Relaxed crystal structures

Th3In (Pm-3m), relaxed in r2SCAN:
{"group": "Pm-3m", "cell": {"a": 4.956}, "sites": [["Th", "3c", 0, 0.5, 0.5], ["In", "1a", 0, 0, 0]]}

Ti3In (P63/mmc), relaxed in PBEsol:
{"group": "P6_3/mmc", "cell": {"a": 5.836, "c": 4.734}, "sites": [["Ti", "6h", 0.8352, 0.6704, 0.25], ["In", "2c", "1/3", "2/3", 0.25]]}

Ti5In2Sn (I4/mmm), relaxed in r2SCAN:
{"group": "I4/mmm", "cell": {"a": 4.167, "c": 17.163}, "sites": [["Ti", "2a", 0, 0, 0], ["Ti", "8g", 0, 0.5, 0.1207], ["In", "4e", 0, 0, 0.2487], ["Sn", "2b", 0, 0, 0.5]]}

InSn3 (I4/mmm), relaxed in r2SCAN:
{"group": "I4/mmm", "cell": {"a": 5.01, "c": 8.623}, "sites": [["In", "2a", 0, 0, 0], ["Sn", "2b", 0, 0, 0.5], ["Sn", "4d", 0, 0.5, 0.25]]}

Ti4NbIn3 (I4/mmm), relaxed in r2SCAN:
{"group": "I4/mmm", "cell": {"a": 4.612, "c": 13.873}, "sites": [["Ti", "8g", 0, 0.5, 0.1194], ["Nb", "2a", 0, 0, 0], ["In", "2b", 0, 0, 0.5], ["In", "4e", 0, 0, 0.2437]]}

In5Bi3 (I4/mcm), relaxed in r2SCAN:
{"group": "I4/mcm", "cell": {"a": 8.402, "c": 13.094}, "sites": [["In", "4c", 0, 0, 0], ["In", "16l", 0.144, 0.644, 0.1652], ["Bi", "4a", 0, 0, 0.25], ["Bi", "8h", 0.3438, 0.8438, 0]]}

In5Bi3 (I4/mcm), relaxed in PBEsol:
{"group": "I4/mcm", "cell": {"a": 8.31, "c": 12.927}, "sites": [["In", "4c", 0, 0, 0], ["In", "16l", 0.1459, 0.6459, 0.1667], ["Bi", "4a", 0, 0, 0.25], ["Bi", "8h", 0.3486, 0.8486, 0]]}

SrInBi2 (P4/mmm), relaxed in r2SCAN:
{"group": "P4/mmm", "cell": {"a": 5.056, "c": 4.892}, "sites": [["Sr", "1a", 0, 0, 0], ["In", "1c", 0.5, 0.5, 0], ["Bi", "2e", 0, 0.5, 0.5]]}

La5CoIn2 (Pbam), relaxed in r2SCAN:
{"group": "Pbam", "cell": {"a": 8.236, "b": 12.392, "c": 4.96}, "sites": [["La", "2a", 0, 0, 0], ["La", "4g", 0.1199, 0.3116, 0], ["La", "4h", 0.1862, 0.5692, 0.5], ["Co", "2c", 0, 0.5, 0], ["In", "4h", 0.0836, 0.8324, 0.5]]}
